Relaxed point defects in Pt3ZnO6 (Cmmm)

Each is one defect in a periodic cell, named by the atoms that it adds and removes. Nearby atoms may have rearranged, and its site needn't be the most stable one. Unless it was free, the lattice is the bulk crystal's, which may come from another functional.

O in place of one Pt atom (O49Pt23Zn8, charge -4), loosely relaxed in r2SCAN:
80
Lattice="-7.112 0 6.3467 -7.112 0 -6.3467 0 -9.9368 0" pbc="T T T"
O -6.323 -7.409 -4.779
O -7.27 -6.396 -4.763
O -7.086 -3.524 -4.764
Pt -8.871 -2.506 -4.757
Zn -10.626 -9.932 -3.162
Zn -3.703 -9.798 -3.24
O -8.603 -8.669 -3.169
O -9.197 -6.232 -3.162
Pt -10.662 -4.949 -3.171
O -9.132 -3.712 -3.162
O -5.024 -3.675 -3.155
O -8.617 -1.264 -3.187
O -5.605 -1.294 -3.171
Pt -7.081 -9.933 -3.129
Zn -6.897 -4.998 -3.128
Pt -3.565 -4.978 -3.124
O -5.511 -8.818 -2.974
O -5.11 -6.137 -3.047
O -10.649 -8.42 -1.654
O -3.538 -8.425 -1.551
Pt -8.889 -7.448 -1.597
Pt -5.326 -7.444 -1.588
O -7.117 -6.459 -1.558
O -7.082 -3.492 -1.577
Pt -12.422 -2.47 -1.592
Pt -8.873 -2.486 -1.579
Pt -5.309 -2.474 -1.57
O -10.649 -1.467 -1.574
O -3.539 -1.469 -1.576
O -12.621 -8.826 -0.239
O -12.223 -6.125 -0.159
Zn -14.013 -5.005 -0.052
Pt -10.674 -4.977 -0.052
Zn -3.524 -9.929 -0.022
Zn -10.811 -9.805 0.04
O -8.581 -8.674 -0.036
O -5.602 -8.683 0.007
O -1.491 -8.669 -0.026
O -9.193 -6.264 0.001
O -5.072 -6.191 0.013
O -2.084 -6.237 -0.025
Zn -7.109 -4.976 0.012
Pt -3.55 -4.951 0.013
O -12.136 -3.677 -0.025
O -9.122 -3.725 0.018
O -5.043 -3.682 0.025
O -2.023 -3.712 -0.011
O -12.718 -1.291 0.003
O -8.606 -1.273 0.009
O -5.586 -1.261 0.023
O -1.505 -1.265 0.023
Pt -7.098 -0.011 0.011
O -10.538 -8.588 1.568
O -3.598 -8.541 1.574
Pt -8.884 -7.502 1.572
Pt -5.337 -7.445 1.576
Pt -1.851 -7.439 1.579
O -7.101 -6.397 1.581
O -7.09 -3.468 1.593
Pt -12.43 -2.498 1.586
Pt -8.882 -2.489 1.594
Pt -5.316 -2.473 1.599
O -10.669 -1.516 1.592
O -3.532 -1.5 1.596
O -5.604 -8.683 3.14
O -5.072 -6.188 3.142
O -8.584 -8.675 3.174
O -9.195 -6.266 3.153
Zn -7.115 -4.981 3.159
O -9.13 -3.72 3.169
O -5.043 -3.683 3.168
O -8.612 -1.27 3.181
O -5.579 -1.249 3.178
Pt -7.1 -0.009 3.163
Pt -8.889 -7.452 4.748
Pt -5.326 -7.441 4.736
O -7.119 -6.46 4.717
O -7.086 -3.486 4.749
Pt -8.872 -2.482 4.763
Pt -7.084 -9.933 6.29

O in place of one Pt atom (O49Pt23Zn8, charge -1, atomic moments summing to 0.9 μB), loosely relaxed in r2SCAN:
80
Lattice="-7.112 0 6.3467 -7.112 0 -6.3467 0 -9.9368 0" pbc="T T T"
O -7.137 -6.445 -4.759
O -7.107 -3.48 -4.786
Pt -5.361 -7.453 -4.744
O -8.642 -8.683 -3.189
O -5.636 -8.671 -3.169
O -9.177 -6.243 -3.151
O -5.072 -6.236 -3.171
Pt -10.676 -4.971 -3.156
Zn -7.135 -4.957 -3.181
Pt -3.563 -4.972 -3.181
O -9.152 -3.723 -3.177
O -5.079 -3.712 -3.167
O -8.612 -1.284 -3.186
O -5.61 -1.263 -3.181
Pt -7.128 -0.008 -3.184
Zn -3.573 -0.006 -3.157
O -10.698 -8.477 -1.58
O -3.581 -8.452 -1.603
Pt -8.911 -7.473 -1.586
Pt -5.356 -7.455 -1.583
Pt -1.814 -7.449 -1.576
O -7.135 -6.458 -1.584
O -7.11 -3.498 -1.587
Pt -12.434 -2.478 -1.571
Pt -8.883 -2.502 -1.598
Pt -5.339 -2.481 -1.589
Pt -1.777 -2.481 -1.561
O -10.649 -1.502 -1.619
O -3.555 -1.485 -1.587
O -13.87 -9.503 0.002
O -12.76 -8.664 0
O -8.643 -8.698 -0.001
O -5.639 -8.66 -0.001
O -1.581 -8.626 0
O -9.177 -6.258 0.002
O -12.188 -6.243 0.003
O -5.083 -6.228 0.001
O -2.075 -6.221 0.003
Pt -10.672 -4.985 0.004
Zn -7.124 -4.978 -0.001
Pt -3.575 -4.962 0.007
Zn -0.005 -4.958 -0.001
O -12.16 -3.711 -0.004
O -9.161 -3.72 -0.003
O -5.071 -3.693 -0.003
O -2.061 -3.709 -0.004
O -12.623 -1.286 0
O -8.617 -1.285 0
O -5.613 -1.263 0
O -1.467 -1.281 -0.002
Zn -10.679 -0.1 0
Pt -7.121 -0.006 -0.006
Zn -3.263 -0.036 0
O -10.698 -8.475 1.574
O -3.581 -8.45 1.597
Pt -8.91 -7.472 1.586
Pt -5.355 -7.453 1.582
Pt -1.814 -7.449 1.577
O -7.135 -6.459 1.586
O -7.109 -3.498 1.582
Pt -12.434 -2.479 1.57
Pt -8.882 -2.5 1.596
Pt -5.337 -2.48 1.587
Pt -1.777 -2.481 1.559
O -10.649 -1.5 1.623
O -3.555 -1.482 1.591
O -8.642 -8.682 3.184
O -5.636 -8.669 3.163
O -9.169 -6.235 3.153
O -5.08 -6.227 3.173
Zn -7.133 -4.959 3.18
O -9.159 -3.716 3.173
O -5.072 -3.704 3.163
O -8.612 -1.281 3.19
O -5.611 -1.261 3.185
Pt -7.128 -0.005 3.178
Zn -3.575 -0.005 3.156
Pt -5.361 -7.452 4.744
O -7.137 -6.444 4.765
O -7.107 -3.48 4.778

O in place of one Pt atom (O49Pt23Zn8, charge -3, atomic moments summing to 0.9 μB), loosely relaxed in r2SCAN:
80
Lattice="-7.112 0 6.3467 -7.112 0 -6.3467 0 -9.9368 0" pbc="T T T"
O -6.212 -7.417 -4.771
O -7.208 -6.475 -4.762
O -7.085 -3.539 -4.763
Pt -8.868 -2.51 -4.76
Zn -10.643 -9.935 -3.163
Zn -3.705 -9.788 -3.236
O -8.597 -8.68 -3.175
O -9.189 -6.251 -3.192
O -9.13 -3.718 -3.164
O -5.021 -3.67 -3.163
O -8.617 -1.273 -3.189
O -5.603 -1.287 -3.17
Zn -6.897 -4.973 -3.108
Pt -3.565 -4.978 -3.123
Pt -7.083 -0.005 -3.124
O -5.544 -8.772 -3.003
O -5.123 -6.123 -3.027
O -10.657 -8.423 -1.654
Pt -8.89 -7.453 -1.599
Pt -5.336 -7.44 -1.578
O -7.127 -6.455 -1.561
O -7.086 -3.483 -1.573
Pt -12.419 -2.468 -1.593
Pt -8.878 -2.487 -1.58
Pt -5.308 -2.47 -1.578
O -10.651 -1.467 -1.577
O -3.54 -1.47 -1.584
O -3.547 -8.425 -1.546
O -12.653 -8.777 -0.195
O -12.239 -6.117 -0.163
Zn -14.007 -4.973 -0.072
Zn -3.542 -9.933 -0.023
Zn -10.816 -9.796 0.042
O -8.587 -8.672 -0.036
O -5.605 -8.684 0.013
O -1.487 -8.681 -0.021
O -9.202 -6.27 -0.007
O -2.079 -6.252 0.005
O -5.076 -6.188 0.021
Pt -10.678 -4.977 -0.044
Zn -7.117 -4.977 0.016
Pt -3.546 -4.957 0.019
O -12.131 -3.665 -0.01
O -9.124 -3.727 0.017
O -5.035 -3.681 0.005
O -2.016 -3.72 -0.012
O -12.715 -1.286 0.007
O -8.613 -1.272 0.004
O -5.587 -1.26 0.011
O -1.501 -1.276 0.018
Pt -7.105 -0.01 0.004
O -10.545 -8.587 1.572
O -3.584 -8.514 1.574
Pt -8.899 -7.5 1.577
Pt -1.833 -7.476 1.579
Pt -5.345 -7.441 1.58
O -7.111 -6.402 1.583
O -7.085 -3.466 1.585
Pt -12.428 -2.49 1.589
Pt -8.88 -2.486 1.59
Pt -5.31 -2.475 1.588
O -10.671 -1.513 1.595
O -3.528 -1.497 1.589
O -5.603 -8.686 3.14
O -5.075 -6.188 3.142
O -8.587 -8.671 3.186
O -9.2 -6.269 3.165
Zn -7.113 -4.977 3.151
Pt -3.545 -4.957 3.162
O -9.126 -3.724 3.159
O -5.031 -3.68 3.165
O -8.613 -1.27 3.179
O -5.584 -1.259 3.167
Pt -7.103 -0.01 3.162
Pt -5.336 -7.44 4.735
O -7.128 -6.457 4.727
O -7.083 -3.481 4.74
Pt -8.891 -7.453 4.755
Pt -8.877 -2.488 4.757
Pt -7.082 -0.004 6.291

Zn in place of one Pt atom (O96Pt47Zn17, charge -2), loosely relaxed in r2SCAN:
160
Lattice="0 0 12.6933 -7.112 -9.9368 6.3467 7.112 -9.9368 6.3467" pbc="T T T"
Zn -0.017 -4.963 3.173
O -2.046 -3.708 3.174
O 2.05 -3.705 3.169
Pt -5.334 -7.452 4.767
O 0.001 -6.443 4.757
O 0.001 -3.489 4.755
Pt -1.778 -2.484 4.758
O -5.607 -8.685 6.31
O -1.485 -8.665 6.331
O 1.502 -8.669 6.34
O 5.622 -8.655 6.341
O -2.068 -6.251 6.342
O 2.053 -6.236 6.342
Pt 3.553 -4.964 6.34
O -2.035 -3.71 6.349
O 2.052 -3.698 6.343
Zn -3.649 -9.855 6.385
Zn 3.574 -9.936 6.352
Zn -0.02 -4.969 6.351
Pt -1.784 -12.418 7.931
O -3.57 -11.432 7.933
O 3.55 -11.424 7.934
O -3.489 -8.507 7.928
O 3.548 -8.487 7.93
Pt -1.771 -7.471 7.931
Pt 1.778 -7.452 7.931
O 0.007 -6.418 7.933
O 0.005 -3.481 7.929
Pt -1.769 -2.482 7.932
Zn 0.017 -14.915 9.529
O -2.051 -13.641 9.517
O 2.05 -13.635 9.519
O -5.616 -11.212 9.518
O -1.506 -11.203 9.518
O 1.504 -11.207 9.519
O 5.591 -11.195 9.514
Pt -7.108 -9.937 9.546
Zn -3.646 -9.852 9.473
Pt 0.002 -9.94 9.524
Zn 3.575 -9.936 9.513
O -5.606 -8.685 9.549
O -1.484 -8.664 9.528
O 1.502 -8.669 9.52
O 5.624 -8.654 9.52
O -2.067 -6.25 9.521
O 2.053 -6.235 9.522
Zn -0.019 -4.97 9.512
Pt 3.553 -4.964 9.523
O -2.036 -3.708 9.513
O 2.051 -3.698 9.515
O -0.005 -16.397 11.098
O 0.002 -13.433 11.11
Pt -5.332 -12.42 11.102
Pt -1.778 -12.421 11.104
Pt 1.775 -12.422 11.107
O -3.559 -11.409 11.099
O 3.555 -11.416 11.108
O 3.555 -8.462 11.105
O -3.551 -8.444 11.11
Pt -5.336 -7.453 11.095
Pt -1.777 -7.452 11.106
Pt 1.778 -7.452 11.106
Pt 5.332 -7.451 11.107
O 0.001 -6.442 11.11
O 0 -3.489 11.102
Pt -1.779 -2.484 11.105
O -2.072 -16.178 12.681
O 2.05 -16.156 12.659
Zn 0.093 -14.988 12.735
Pt 3.552 -14.905 12.665
O -2.05 -13.639 12.691
O 2.061 -13.629 12.692
O -5.607 -11.207 12.69
O -1.506 -11.201 12.691
O 1.506 -11.2 12.693
O 5.601 -11.197 12.689
Pt -7.108 -9.94 12.697
Zn -3.575 -9.927 12.679
Pt 0 -9.936 12.693
Zn 3.572 -9.941 12.691
O -5.596 -8.683 12.696
O -1.503 -8.67 12.693
O 1.505 -8.671 12.692
O 5.616 -8.668 12.693
O -2.061 -6.237 12.696
O 2.05 -6.233 12.695
Zn -0.016 -4.964 12.69
Pt 3.555 -4.968 12.694
O -2.046 -3.709 12.686
O 2.049 -3.705 12.688
Pt -1.785 -17.371 14.279
Zn 1.776 -17.39 14.277
O -0.068 -16.334 14.281
O 0.014 -13.409 14.276
Pt -5.33 -12.419 14.277
Pt -1.773 -12.423 14.277
Pt 1.785 -12.415 14.279
O -3.554 -11.415 14.279
O 3.565 -11.412 14.282
O -3.554 -8.451 14.274
O 3.556 -8.457 14.275
Pt -5.334 -7.453 14.277
Pt -1.78 -7.453 14.277
Pt 1.777 -7.452 14.278
O -0.001 -6.448 14.281
O -0.009 -3.493 14.274
Pt 1.771 -2.49 14.277
Zn 0.091 -14.984 15.824
O -2.072 -16.176 15.878
O 2.05 -16.157 15.898
Pt 3.552 -14.905 15.889
O -2.05 -13.639 15.861
O 2.06 -13.629 15.864
O -5.606 -11.206 15.866
O -1.506 -11.201 15.867
O 1.506 -11.2 15.868
O 5.602 -11.197 15.87
Pt -7.108 -9.94 15.865
Zn -3.574 -9.929 15.874
Pt 0 -9.937 15.863
Zn 3.571 -9.941 15.867
O -5.596 -8.683 15.856
O -1.503 -8.671 15.859
O 1.505 -8.672 15.86
O 5.615 -8.669 15.859
O -2.061 -6.237 15.862
O 2.05 -6.234 15.863
Pt 3.556 -4.969 15.863
O 0.002 -13.432 17.441
O 3.554 -8.462 17.446
O -3.551 -8.447 17.438
Pt -1.777 -7.453 17.448
Pt 1.777 -7.453 17.449
Pt 5.332 -7.453 17.449
O -0.005 -16.395 17.464
Pt -5.332 -12.419 17.452
Pt -1.778 -12.421 17.451
Pt 1.776 -12.422 17.451
O -3.559 -11.409 17.462
O 3.555 -11.416 17.455
O -2.054 -16.171 19.043
O 2.039 -16.159 19.046
Zn 0.017 -14.913 19.029
Pt 3.551 -14.902 19.039
O -2.051 -13.641 19.035
O 2.05 -13.635 19.036
O -5.617 -11.212 19.038
O -1.507 -11.203 19.041
O 1.504 -11.207 19.041
O 5.591 -11.197 19.044
Pt -7.109 -9.936 19.017
Pt 0.002 -9.941 19.034
Pt -1.777 -17.389 20.625
O -0.003 -16.392 20.628
O -0.003 -13.427 20.623
Pt 1.773 -12.423 20.626
Pt 5.325 -12.423 20.625
O -2.055 -16.172 22.209
O 2.039 -16.159 22.205
Pt 3.552 -14.902 22.206
